Relaxed point defects in NaGeSbTe3 (P3m1)

Each is one defect in a periodic cell, named by the atoms that it adds and removes. Nearby atoms may have rearranged, and its site needn't be the most stable one. Unless it was free, the lattice is the bulk crystal's, which may come from another functional.

One Te vacancy (Ge9Na9Sb9Te26, charge +2), loosely relaxed in r2SCAN+rVV10:
53
Lattice="-12.8929 0 0 -6.4465 -11.1656 0 -6.4465 3.7219 11.109" pbc="T T T"
Na -6.448 -3.859 0.044
Na -15.168 -11.101 0.059
Na -10.62 -11.102 0.055
Te -12.89 -9.925 2.044
Te -15.029 -6.137 2.049
Te -12.9 -2.457 2.043
Te -17.206 -9.864 2.084
Te -8.586 -9.863 2.084
Te -6.449 -6.196 2.091
Te -10.77 -6.14 2.052
Te -8.526 -2.423 2.061
Te -4.356 -2.427 2.065
Ge -10.803 -1.21 3.448
Ge -6.447 -1.195 3.39
Ge -19.354 -8.646 3.516
Ge -15.072 -8.593 3.465
Ge -10.749 -8.597 3.466
Ge -17.191 -4.983 3.494
Ge -8.637 -4.971 3.49
Ge -12.911 -4.914 3.517
Ge -15.018 -1.199 3.451
Te -17.141 -7.439 5.396
Te -8.635 -7.437 5.388
Te -12.884 -0.08 5.394
Te -12.889 -7.484 5.478
Te -19.339 -3.803 5.54
Te -15.059 -3.747 5.478
Te -10.714 -3.745 5.475
Te -17.101 0.017 5.545
Te -8.665 0.01 5.56
Sb -19.351 -6.183 7.138
Sb -15.045 1.222 7.117
Sb -10.738 1.202 7.13
Sb -15.02 -6.211 7.243
Sb -10.768 -6.208 7.245
Sb -12.892 -2.532 7.243
Sb -17.132 -2.532 7.372
Sb -8.648 -2.536 7.37
Sb -6.441 1.282 7.372
Te -12.881 -5.008 9.039
Te -10.773 -1.263 9.047
Te -21.461 -5.052 9.054
Te -17.198 -5.047 9.057
Te -19.329 -1.293 9.066
Te -14.997 -1.279 9.05
Te -17.149 2.444 9.068
Te -8.617 2.444 9.064
Na -12.892 -7.445 11.078
Na -19.339 -3.728 11.074
Na -15.041 -3.725 11.079
Na -10.744 -3.727 11.078
Na -17.188 -0.01 11.063
Na -8.595 -0.009 11.059

One Te vacancy (Ge9Na9Sb9Te26, charge -2), relaxed in r2SCAN+rVV10:
53
Lattice="-12.8929 0 0 -6.4465 -11.1656 0 -6.4465 3.7219 11.109" pbc="T T T"
Na -15.111 -11.153 0.013
Na -10.581 -11.106 0.001
Te -4.259 -2.354 1.901
Te -17.188 -9.896 2.049
Te -12.883 -9.858 1.963
Te -15.021 -6.166 2.004
Te -10.727 -6.176 2.016
Te -6.399 -6.146 1.99
Te -8.611 -2.483 1.968
Te -8.521 -9.84 2.075
Te -12.854 -2.451 2.061
Ge -14.944 -8.635 3.396
Ge -10.772 -8.646 3.395
Ge -8.544 -4.971 3.443
Ge -12.923 -4.9 3.431
Ge -10.622 -1.254 3.42
Ge -19.297 -8.584 3.488
Ge -15.228 -1.254 3.473
Ge -17.143 -5.049 3.648
Ge -6.494 -1.247 3.711
Te -17.069 -7.38 5.302
Te -6.424 -3.712 5.334
Te -4.359 -0.111 5.35
Te -12.856 -7.515 5.434
Te -8.609 -7.488 5.407
Te -14.983 -3.691 5.408
Te -10.722 -3.743 5.486
Te -8.569 -0.055 5.472
Te -12.547 0.323 5.917
Sb -19.224 -6.533 7.135
Sb -17.208 -2.509 7.082
Sb -8.573 -2.477 7.237
Sb -6.529 1.226 7.213
Sb -15.021 -6.266 7.262
Sb -10.649 -6.237 7.269
Sb -12.752 -2.457 7.393
Sb -15.04 1.219 7.378
Sb -12.397 1.913 8.273
Te -8.629 2.412 8.917
Te -21.35 -5.185 9.005
Te -17.183 -5.137 9.011
Te -12.881 -5.01 9.047
Te -19.316 -1.31 9.041
Te -10.621 -1.425 9.126
Te -15.047 -1.286 9.057
Te -17.206 2.464 9.102
Na -23.522 -3.83 11.028
Na -19.319 -3.751 11.037
Na -12.796 -0.022 11.002
Na -6.543 3.647 11.039
Na -15.055 -3.763 11.067
Na -17.224 -0.01 11.088
Na -8.558 0.055 11.072

One Sb vacancy (Ge9Na9Sb8Te27, charge -3), relaxed in r2SCAN+rVV10:
53
Lattice="-12.8929 0 0 -6.4465 -11.1656 0 -6.4465 3.7219 11.109" pbc="T T T"
Na -4.297 -0.066 0.007
Te -17.192 -9.88 2.017
Te -4.295 -2.439 2.035
Te -12.916 -9.857 2.07
Te -8.569 -9.859 2.072
Te -15.05 -6.168 2.062
Te -10.742 -6.156 2.058
Te -6.436 -6.161 2.065
Te -12.873 -2.429 2.055
Te -8.615 -2.425 2.059
Ge -10.764 -8.679 3.448
Ge -19.314 -8.638 3.503
Ge -15.101 -8.641 3.509
Ge -12.949 -4.9 3.455
Ge -8.576 -4.895 3.456
Ge -10.77 -1.186 3.491
Ge -15.01 -1.191 3.643
Ge -6.492 -1.197 3.642
Ge -17.204 -4.99 3.654
Te -17.176 -7.45 5.421
Te -15.033 -3.719 5.439
Te -6.442 -3.715 5.444
Te -12.87 -0.011 5.449
Te -4.294 -0.048 5.422
Te -12.886 -7.464 5.483
Te -8.575 -7.473 5.481
Te -10.735 -3.709 5.482
Te -8.601 -0.004 5.457
Sb -17.193 -2.484 7.171
Sb -19.287 -6.336 7.279
Sb -15.083 -6.327 7.28
Sb -10.74 -6.22 7.32
Sb -12.835 -2.389 7.268
Sb -8.655 -2.383 7.271
Sb -14.93 1.231 7.256
Sb -6.552 1.233 7.255
Te -12.828 2.406 8.949
Te -21.452 -5.009 9.049
Te -10.733 -1.261 9.045
Te -8.637 2.406 8.968
Te -17.177 -5.05 9.086
Te -12.901 -5.013 9.055
Te -19.332 -1.275 9.089
Te -15.025 -1.272 9.085
Te -17.177 2.443 9.054
Na -10.739 -3.681 11.012
Na -14.927 3.66 10.977
Na -6.552 3.654 10.985
Na -19.356 -3.736 11.103
Na -15.021 -3.734 11.103
Na -17.184 0.021 11.099
Na -12.832 0.05 11.1
Na -8.654 0.043 11.102

One Ge vacancy (Ge8Na9Sb9Te27, charge -2), relaxed in r2SCAN+rVV10:
53
Lattice="-12.8929 0 0 -6.4465 -11.1656 0 -6.4465 3.7219 11.109" pbc="T T T"
Na -15.098 -11.133 0.04
Na -10.686 -11.131 0.033
Na -6.449 -11.116 0.005
Na -4.352 -7.485 0.004
Na -6.448 -3.742 0.001
Te -8.614 -9.894 2.045
Te -6.457 -6.098 1.985
Te -17.18 -9.901 2.061
Te -12.893 -9.886 2.071
Te -15.052 -6.167 2.059
Te -10.738 -6.166 2.058
Te -12.893 -2.418 2.061
Te -8.616 -2.437 2.068
Te -4.292 -2.431 2.062
Ge -8.51 -4.954 3.419
Ge -17.305 -4.95 3.418
Ge -15.081 -1.103 3.434
Ge -10.733 -1.106 3.443
Ge -15.123 -8.695 3.46
Ge -10.686 -8.694 3.453
Ge -12.91 -4.907 3.467
Ge -6.464 -1.193 3.459
Te -17.198 -7.482 5.484
Te -12.881 -7.456 5.507
Te -8.577 -7.48 5.487
Te -15.025 -3.769 5.496
Te -10.739 -3.769 5.494
Te -6.438 -3.759 5.476
Te -12.883 -0.004 5.494
Te -8.587 -0.02 5.481
Te -4.286 -0.021 5.483
Sb -15.055 -6.233 7.241
Sb -10.722 -6.233 7.241
Sb -12.889 -2.488 7.233
Sb -19.336 -6.219 7.26
Sb -17.162 -2.504 7.274
Sb -8.613 -2.502 7.27
Sb -15.021 1.235 7.251
Sb -10.755 1.236 7.254
Sb -6.442 1.255 7.282
Te -21.464 -5.009 9.072
Te -17.199 -5.013 9.067
Te -12.889 -5.006 9.102
Te -19.331 -1.295 9.07
Te -15.043 -1.298 9.073
Te -10.73 -1.301 9.075
Te -17.181 2.414 9.087
Te -12.885 2.433 9.1
Te -8.591 2.414 9.084
Na -14.992 -3.758 11.106
Na -19.338 -3.73 11.09
Na -17.191 -0.016 11.091
Na -8.595 -0.015 11.092

One interstitial Te atom (Ge9Na9Sb9Te28, charge -2), relaxed in r2SCAN+rVV10:
55
Lattice="-12.8929 0 0 -6.4465 -11.1656 0 -6.4465 3.7219 11.109" pbc="T T T"
Na -19.256 -11.134 -0.001
Na -15.103 -11.127 0.002
Na -17.184 -7.513 0.005
Na -14.739 -3.927 -0.001
Na -10.73 -10.626 0.074
Te -10.752 -6.166 1.957
Te -12.88 -2.41 2.037
Te -8.622 -2.412 2.041
Te -17.188 -9.887 2.066
Te -12.97 -9.885 2.052
Te -8.509 -9.883 2.056
Te -15.091 -6.197 2.069
Te -6.405 -6.187 2.06
Te -4.285 -2.547 2.684
Ge -10.757 -8.708 3.38
Ge -12.921 -4.94 3.399
Ge -8.612 -4.94 3.395
Ge -19.336 -8.666 3.516
Ge -15.083 -8.681 3.522
Ge -10.771 -1.236 3.506
Ge -14.927 -1.216 3.71
Ge -6.563 -1.233 3.672
Ge -17.211 -5.126 3.754
Te -12.826 -7.433 5.35
Te -8.636 -7.434 5.345
Te -4.305 -0.005 5.334
Te -15.005 -3.723 5.365
Te -10.732 -3.75 5.367
Te -6.495 -3.718 5.375
Te -17.181 -7.588 5.541
Te -8.679 0.049 5.539
Te -12.781 0.052 5.522
Sb -19.392 -6.27 7.141
Sb -14.982 -6.262 7.129
Sb -17.195 -2.482 7.086
Sb -12.873 -2.486 7.128
Sb -8.624 -2.48 7.145
Sb -15.06 1.261 7.096
Sb -6.418 1.272 7.119
Sb -10.741 -6.203 7.246
Sb -10.729 1.258 7.96
Te -17.182 -4.991 8.904
Te -19.302 -1.275 8.948
Te -15.074 -1.283 8.937
Te -13.233 2.569 8.927
Te -8.239 2.628 8.938
Te -21.475 -4.999 8.998
Te -12.875 -4.996 8.992
Te -10.79 -1.567 8.964
Te -17.165 2.456 8.979
Te -10.729 1.405 10.904
Na -19.357 -3.728 11.024
Na -15.02 -3.729 11.02
Na -17.191 0.019 11.022
Na -13.188 -0.192 11.096

One interstitial Na atom (Ge9Na10Sb9Te27, charge +1), relaxed in r2SCAN+rVV10:
55
Lattice="-12.8929 0 0 -6.4465 -11.1656 0 -6.4465 3.7219 11.109" pbc="T T T"
Na -19.304 -11.153 0.004
Na -15.076 -11.153 0.002
Na -17.191 -7.482 0.022
Na -14.616 -3.92 0.036
Na -6.858 -3.9 0.042
Na -10.75 -10.78 0.065
Te -10.748 -6.156 2.049
Te -17.191 -9.881 2.081
Te -12.929 -9.859 2.086
Te -8.563 -9.858 2.081
Te -15.049 -6.184 2.092
Te -6.447 -6.18 2.088
Te -12.863 -2.41 2.099
Te -8.632 -2.413 2.099
Te -4.3 -2.416 2.119
Ge -19.336 -8.643 3.523
Ge -15.078 -8.646 3.525
Ge -10.762 -8.62 3.498
Ge -17.212 -4.925 3.473
Ge -12.892 -4.927 3.5
Ge -8.634 -4.932 3.502
Ge -15.032 -1.167 3.467
Ge -10.76 -1.173 3.528
Ge -6.494 -1.172 3.472
Te -15.014 -3.76 5.44
Te -6.457 -3.761 5.436
Te -4.283 0.002 5.445
Te -17.18 -7.465 5.464
Te -12.871 -7.462 5.465
Te -8.6 -7.464 5.466
Te -10.733 -3.754 5.47
Te -12.875 -0.011 5.472
Te -8.595 -0.012 5.472
Sb -17.188 -2.506 7.14
Sb -10.749 1.256 7.066
Sb -19.361 -6.195 7.248
Sb -15.013 -6.193 7.249
Sb -10.742 -6.214 7.219
Sb -15.065 1.233 7.243
Sb -6.416 1.234 7.242
Sb -12.893 -2.523 7.256
Sb -8.59 -2.519 7.256
Te -21.467 -5.003 9.032
Te -17.178 -4.961 8.987
Te -12.897 -5.003 9.034
Te -19.272 -1.326 8.983
Te -15.084 -1.327 8.984
Te -17.18 2.424 9.032
Te -10.734 -1.458 9.08
Te -13 2.501 9.079
Te -8.464 2.502 9.076
Na -10.731 1.176 10.285
Na -19.339 -3.726 11.071
Na -15.042 -3.724 11.071
Na -17.19 0.001 11.069

One interstitial Sb atom (Ge9Na9Sb10Te27, charge +3), relaxed in r2SCAN+rVV10:
55
Lattice="-12.8929 0 0 -6.4465 -11.1656 0 -6.4465 3.7219 11.109" pbc="T T T"
Na -12.769 -7.394 0.033
Na -8.611 -7.449 0.018
Na -4.437 -7.399 0.02
Sb -15.092 -9.056 1.774
Te -17.663 -10.183 2.026
Te -12.474 -10.149 2.015
Te -4.314 -2.474 2.04
Te -8.59 -9.934 2.062
Te -10.718 -6.167 2.093
Te -6.471 -6.183 2.099
Te -12.892 -2.481 2.057
Te -8.6 -2.474 2.106
Te -15.003 -5.752 2.155
Ge -10.609 -8.6 3.526
Ge -8.607 -4.916 3.543
Ge -17.353 -4.799 3.538
Ge -6.407 -1.357 3.545
Ge -15.072 -1.233 3.497
Ge -19.503 -8.6 3.556
Ge -12.734 -4.785 3.57
Ge -10.818 -1.372 3.567
Ge -15.033 -7.694 3.994
Te -17.235 -7.529 5.39
Te -12.822 -7.536 5.375
Te -8.586 -0.096 5.433
Te -8.622 -7.495 5.485
Te -15.037 -3.754 5.47
Te -10.715 -3.776 5.491
Te -6.447 -3.767 5.478
Te -12.914 -0.086 5.464
Te -4.274 -0.083 5.456
Sb -17.144 -2.474 7.209
Sb -12.932 -2.48 7.216
Sb -8.584 -2.416 7.178
Sb -10.731 1.09 7.249
Sb -6.459 1.096 7.238
Sb -15.046 1.181 7.248
Sb -19.389 -6.197 7.33
Sb -15.039 -6.148 7.311
Sb -10.672 -6.187 7.412
Te -8.591 2.386 8.925
Te -17.167 -5.094 9
Te -12.928 -5.084 9.035
Te -19.333 -1.335 9.011
Te -15.029 -1.321 9.032
Te -10.729 -1.345 9.017
Te -17.235 2.374 8.986
Te -12.844 2.362 8.964
Te -21.443 -5.175 9.117
Na -15.019 3.314 10.91
Na -10.646 3.586 10.93
Na -6.575 3.561 10.934
Na -8.601 0.079 10.951
Na -17.173 -0.023 11.095
Na -12.908 -0.03 11.088

One interstitial Ge atom (Ge10Na9Sb9Te27, charge +4), loosely relaxed in r2SCAN+rVV10:
55
Lattice="-12.8929 0 0 -6.4465 -11.1656 0 -6.4465 3.7219 11.109" pbc="T T T"
Na -17.233 -7.435 0.077
Na -12.846 -7.434 0.076
Te -12.731 -10.051 2.006
Te -17.366 -10.044 1.999
Te -8.595 -9.886 1.991
Te -15.04 -5.965 2.035
Te -12.908 -2.482 1.992
Te -4.29 -2.483 1.994
Te -10.725 -6.161 2.064
Te -6.477 -6.167 2.063
Te -8.594 -2.499 2.071
Ge -15.052 -9.839 3.142
Ge -19.485 -8.605 3.5
Ge -10.615 -8.594 3.494
Ge -8.612 -4.943 3.508
Ge -17.334 -4.84 3.482
Ge -12.785 -4.829 3.492
Ge -10.846 -1.432 3.511
Ge -6.367 -1.426 3.505
Ge -15.063 -1.196 3.454
Ge -15.039 -7.611 4.018
Te -17.236 -7.455 5.409
Te -12.839 -7.454 5.406
Te -8.603 -7.474 5.437
Te -10.75 -3.754 5.428
Te -6.437 -3.757 5.434
Te -15.036 -3.726 5.427
Te -12.892 -0.051 5.411
Te -8.592 -0.1 5.388
Te -4.286 -0.054 5.415
Sb -17.148 -2.466 7.163
Sb -12.938 -2.469 7.161
Sb -15.039 1.176 7.162
Sb -10.756 1.15 7.23
Sb -6.433 1.156 7.231
Sb -19.361 -6.193 7.34
Sb -15.036 -6.118 7.343
Sb -8.594 -2.618 7.293
Sb -10.708 -6.193 7.355
Te -8.585 2.441 8.914
Te -21.477 -5.071 9.043
Te -17.199 -5.04 9.009
Te -12.882 -5.031 9.014
Te -19.354 -1.331 8.988
Te -15.041 -1.285 8.976
Te -10.719 -1.337 8.99
Te -17.189 2.408 8.961
Te -12.887 2.407 8.962
Na -8.596 0.097 10.92
Na -10.686 3.604 10.95
Na -6.505 3.605 10.95
Na -15.053 -3.678 11.081
Na -17.163 -0.041 11.058
Na -12.921 -0.045 11.055
Na -15.039 3.539 11.066

One interstitial Ge atom (Ge10Na9Sb9Te27, charge +2), loosely relaxed in r2SCAN+rVV10:
55
Lattice="-12.8929 0 0 -6.4465 -11.1656 0 -6.4465 3.7219 11.109" pbc="T T T"
Na -12.892 -0.008 0.005
Na -10.751 -10.811 0.064
Na -17.19 -7.437 0.05
Na -14.677 -3.908 0.074
Na -6.797 -3.903 0.069
Te -10.749 -6.148 2.048
Te -17.198 -9.876 2.088
Te -12.902 -9.859 2.074
Te -8.59 -9.859 2.07
Te -15.034 -6.167 2.135
Te -6.455 -6.166 2.125
Te -12.869 -2.419 2.102
Te -8.623 -2.423 2.094
Te -4.273 -2.54 2.166
Ge -15.014 -1.157 3.439
Ge -6.517 -1.156 3.441
Ge -19.361 -8.644 3.511
Ge -15.057 -8.645 3.511
Ge -10.761 -8.605 3.506
Ge -12.866 -4.945 3.52
Ge -8.649 -4.945 3.512
Ge -10.758 -1.181 3.511
Ge -17.21 -4.986 3.557
Te -17.184 -7.409 5.412
Te -12.936 -0.043 5.429
Te -8.538 -0.049 5.418
Te -12.875 -7.454 5.462
Te -8.604 -7.455 5.461
Te -15.022 -3.774 5.486
Te -6.436 -3.779 5.473
Te -10.732 -3.738 5.474
Te -4.271 0.016 5.47
Sb -10.759 1.277 6.868
Sb -19.385 -6.154 7.237
Sb -15.002 -6.158 7.244
Sb -10.744 -6.21 7.228
Sb -17.186 -2.5 7.231
Sb -12.915 -2.538 7.227
Sb -8.563 -2.536 7.216
Sb -15.096 1.23 7.226
Sb -6.386 1.212 7.211
Te -21.49 -4.994 9.05
Te -17.185 -4.961 8.986
Te -19.299 -1.306 8.989
Te -15.065 -1.309 8.993
Te -17.191 2.437 9.034
Te -12.874 -5 9.051
Te -10.723 -1.32 9.12
Te -12.878 2.445 9.069
Te -8.585 2.432 9.085
Ge -10.736 1.204 10.269
Na -19.343 -3.719 11.072
Na -15.04 -3.72 11.069
Na -17.191 0.004 11.061
Na -15.052 3.719 11.101

Na in place of one Sb atom (Ge9Na10Sb8Te27, charge -2), relaxed in r2SCAN+rVV10:
54
Lattice="-12.8929 0 0 -6.4465 -11.1656 0 -6.4465 3.7219 11.109" pbc="T T T"
Te -17.191 -9.879 2.042
Te -4.296 -2.447 2.018
Te -12.908 -9.862 2.062
Te -8.579 -9.864 2.066
Te -15.048 -6.17 2.059
Te -10.743 -6.161 2.057
Te -6.442 -6.163 2.059
Te -12.876 -2.438 2.053
Te -8.612 -2.436 2.057
Ge -10.763 -8.669 3.458
Ge -19.332 -8.636 3.506
Ge -15.08 -8.639 3.508
Ge -12.931 -4.909 3.46
Ge -8.593 -4.905 3.46
Ge -10.769 -1.198 3.495
Ge -17.207 -4.963 3.578
Ge -15.039 -1.197 3.565
Ge -6.469 -1.205 3.565
Te -17.178 -7.431 5.422
Te -15.033 -3.727 5.446
Te -6.437 -3.722 5.445
Te -12.906 -0.035 5.433
Te -8.567 -0.028 5.442
Te -4.292 -0.047 5.422
Te -12.88 -7.469 5.477
Te -8.583 -7.468 5.477
Te -10.73 -3.73 5.477
Sb -17.193 -2.491 7.198
Sb -14.984 1.227 7.244
Sb -6.5 1.23 7.247
Sb -19.312 -6.282 7.264
Sb -15.061 -6.274 7.266
Sb -10.738 -6.219 7.294
Sb -12.86 -2.442 7.259
Sb -8.625 -2.439 7.262
Na -10.739 1.211 7.311
Te -21.46 -5.001 9.042
Te -12.894 -5.008 9.045
Te -17.177 2.434 9.041
Te -12.94 2.468 9.046
Te -17.18 -5.036 9.068
Te -19.327 -1.286 9.068
Te -15.032 -1.287 9.069
Te -10.73 -1.333 9.089
Te -8.536 2.46 9.058
Na -21.456 -7.463 11.04
Na -6.475 3.7 11.044
Na -19.346 -3.733 11.092
Na -15.03 -3.736 11.093
Na -10.741 -3.718 11.052
Na -17.186 0.007 11.086
Na -12.853 0.023 11.081
Na -8.635 0.02 11.084
Na -10.745 3.673 11.092

Na in place of one Ge atom (Ge8Na10Sb9Te27, charge -1), relaxed in r2SCAN+rVV10:
54
Lattice="-12.8929 0 0 -6.4465 -11.1656 0 -6.4465 3.7219 11.109" pbc="T T T"
Na -19.325 -11.149 0.01
Na -17.203 -7.46 0.015
Na -8.582 -7.464 0.008
Te -6.457 -6.009 1.928
Te -17.072 -9.965 1.977
Te -8.715 -9.962 1.957
Te -12.892 -9.883 2.073
Te -15.04 -6.162 2.07
Te -10.743 -6.163 2.07
Te -12.891 -2.434 2.07
Te -8.613 -2.443 2.073
Te -4.297 -2.439 2.065
Ge -17.265 -4.922 3.434
Ge -8.547 -4.923 3.436
Ge -15.094 -1.157 3.438
Ge -10.725 -1.156 3.45
Ge -15.074 -8.674 3.47
Ge -10.728 -8.68 3.466
Na -19.343 -8.644 3.514
Ge -12.905 -4.911 3.491
Ge -6.467 -1.193 3.472
Te -17.17 -7.471 5.506
Te -12.881 -7.458 5.508
Te -8.603 -7.468 5.508
Te -15.023 -3.769 5.499
Te -10.741 -3.774 5.497
Te -6.438 -3.75 5.474
Te -12.882 -0.026 5.496
Te -8.583 -0.021 5.477
Te -4.291 -0.023 5.476
Sb -19.336 -6.198 7.261
Sb -15.031 -6.221 7.28
Sb -10.743 -6.219 7.279
Sb -17.173 -2.496 7.263
Sb -12.885 -2.51 7.262
Sb -8.604 -2.496 7.262
Sb -15.045 1.222 7.256
Sb -10.734 1.221 7.263
Sb -6.44 1.24 7.271
Te -21.462 -5.008 9.068
Te -17.201 -5.009 9.062
Te -12.887 -5 9.113
Te -19.33 -1.297 9.064
Te -15.041 -1.301 9.071
Te -10.731 -1.3 9.071
Te -17.188 2.409 9.082
Te -12.885 2.437 9.067
Te -8.575 2.411 9.083
Na -19.334 -3.72 11.093
Na -21.483 -0.021 11.096
Na -17.194 -0.022 11.096
Na -12.897 0.041 11.053
Na -15.033 3.704 11.087
Na -10.746 3.704 11.077

Sb in place of one Na atom (Ge9Na8Sb10Te27, charge +2), loosely relaxed in r2SCAN+rVV10:
54
Lattice="-12.8929 0 0 -6.4465 -11.1656 0 -6.4465 3.7219 11.109" pbc="T T T"
Na -8.628 -7.423 0.002
Te -12.886 -2.425 2.007
Te -17.19 -9.903 2.056
Te -12.903 -9.891 2.08
Te -8.584 -9.904 2.073
Te -15.059 -6.152 2.083
Te -10.733 -6.154 2.08
Te -6.445 -6.142 2.079
Te -8.58 -2.439 2.061
Te -4.318 -2.437 2.073
Ge -19.34 -8.593 3.419
Ge -15.091 -1.232 3.407
Ge -10.71 -1.235 3.407
Ge -15.027 -8.641 3.499
Ge -10.791 -8.63 3.511
Ge -12.909 -4.973 3.454
Ge -17.208 -4.902 3.527
Ge -8.613 -4.903 3.523
Ge -6.475 -1.217 3.517
Te -12.884 -7.454 5.414
Te -17.188 -7.475 5.488
Te -8.597 -7.482 5.489
Te -15.052 -3.751 5.498
Te -10.722 -3.751 5.498
Te -6.44 -3.743 5.483
Te -8.595 -0.015 5.482
Te -4.279 -0.013 5.485
Te -12.881 -0.014 5.577
Sb -15.098 -6.181 7.197
Sb -10.699 -6.2 7.203
Sb -15.05 1.221 7.245
Sb -10.749 1.226 7.238
Sb -6.444 1.19 7.206
Sb -19.339 -6.21 7.3
Sb -17.203 -2.509 7.277
Sb -12.894 -2.466 7.275
Sb -8.587 -2.511 7.266
Te -21.486 -5.016 9.037
Te -17.187 -5.011 9.042
Te -19.333 -1.277 9.028
Te -15.023 -1.304 9.039
Te -10.756 -1.31 9.034
Te -12.876 2.423 9.035
Te -17.217 2.444 9.129
Te -8.565 2.443 9.145
Te -12.893 -5.039 9.184
Sb -12.913 -7.465 10.767
Na -21.447 -7.436 11.079
Na -17.225 -7.429 11.095
Na -23.613 -3.702 11.108
Na -19.357 -3.705 11.101
Na -8.616 -0.052 11.081
Na -17.184 -0.041 11.076
Na -12.889 -0.017 11.056

Ge in place of one Te atom (Ge10Na9Sb9Te26, charge -2), relaxed in r2SCAN+rVV10:
54
Lattice="-12.8929 0 0 -6.4465 -11.1656 0 -6.4465 3.7219 11.109" pbc="T T T"
Na -6.445 -3.718 0.045
Te -12.888 -2.425 2.048
Te -17.199 -9.889 2.058
Te -12.887 -9.892 2.065
Te -8.586 -9.886 2.055
Te -15.031 -6.158 2.056
Te -10.747 -6.159 2.058
Te -6.442 -6.19 2.108
Te -8.645 -2.407 2.105
Te -4.239 -2.406 2.119
Ge -15.085 -8.657 3.485
Ge -10.728 -8.658 3.485
Ge -17.224 -4.897 3.491
Ge -12.909 -4.888 3.481
Ge -8.597 -4.888 3.488
Ge -6.469 -1.234 3.481
Ge -19.357 -8.766 3.58
Ge -14.91 -1.128 3.606
Ge -10.923 -1.121 3.629
Ge -12.886 -0.016 5.382
Te -17.179 -7.475 5.462
Te -12.878 -7.465 5.519
Te -8.573 -7.479 5.464
Te -15.023 -3.733 5.466
Te -10.731 -3.734 5.466
Te -6.431 -3.746 5.474
Te -8.585 -0.021 5.468
Te -4.272 -0.022 5.47
Sb -12.89 -2.245 6.996
Sb -14.833 1.119 7.007
Sb -10.956 1.116 6.996
Sb -19.33 -6.257 7.265
Sb -17.141 -2.472 7.259
Sb -8.635 -2.466 7.26
Sb -6.439 1.262 7.345
Sb -14.992 -6.248 7.365
Sb -10.779 -6.243 7.368
Te -15.01 -1.293 9.045
Te -10.746 -1.287 9.047
Te -17.152 2.424 9.047
Te -12.875 2.412 9.046
Te -21.458 -5.02 9.084
Te -17.188 -5.018 9.084
Te -12.878 -5.033 9.085
Te -19.325 -1.301 9.084
Te -8.596 2.423 9.051
Na -6.439 3.679 10.979
Na -19.331 -3.743 11.104
Na -15.006 -3.709 11.079
Na -10.766 -3.711 11.08
Na -17.149 0.01 11.07
Na -8.628 0.013 11.073
Na -15.041 3.687 11.076
Na -10.731 3.681 11.077

Ge in place of one Na atom (Ge10Na8Sb9Te27, charge +1), loosely relaxed in r2SCAN+rVV10:
54
Lattice="-12.8929 0 0 -6.4465 -11.1656 0 -6.4465 3.7219 11.109" pbc="T T T"
Te -12.889 -2.419 2.046
Te -17.197 -9.907 2.056
Te -12.9 -9.901 2.088
Te -8.584 -9.905 2.062
Te -15.061 -6.15 2.083
Te -10.731 -6.15 2.083
Te -6.446 -6.144 2.084
Te -8.593 -2.437 2.077
Te -4.308 -2.435 2.082
Ge -19.348 -8.627 3.414
Ge -12.913 -4.895 3.449
Ge -15.068 -1.21 3.421
Ge -10.744 -1.213 3.429
Ge -15.082 -8.67 3.48
Ge -10.731 -8.664 3.484
Ge -17.196 -4.911 3.519
Ge -8.623 -4.912 3.519
Ge -6.472 -1.212 3.51
Te -17.188 -7.476 5.487
Te -12.882 -7.47 5.462
Te -8.595 -7.479 5.491
Te -10.725 -3.752 5.5
Te -15.047 -3.744 5.497
Te -6.44 -3.741 5.497
Te -8.59 -0.016 5.49
Te -4.282 -0.016 5.489
Te -12.882 -0.012 5.584
Sb -15.069 -6.2 7.184
Sb -10.722 -6.215 7.196
Sb -15.061 1.225 7.235
Sb -10.74 1.228 7.227
Sb -6.44 1.219 7.187
Sb -19.343 -6.206 7.3
Sb -17.21 -2.511 7.295
Sb -12.894 -2.461 7.251
Sb -8.581 -2.513 7.293
Te -21.485 -5.016 9.06
Te -17.184 -5.014 9.055
Te -19.332 -1.286 9.065
Te -15.021 -1.299 9.057
Te -10.753 -1.296 9.053
Te -12.88 2.43 9.054
Te -17.246 2.464 9.139
Te -8.53 2.468 9.14
Te -12.897 -5.081 9.167
Ge -12.909 -7.459 10.569
Na -21.474 -7.44 11.087
Na -17.208 -7.439 11.092
Na -19.348 -3.73 11.093
Na -15.063 -3.715 11.101
Na -10.738 -3.713 11.092
Na -17.192 -0.033 11.087
Na -12.892 -0.013 11.07
Na -8.597 -0.03 11.087
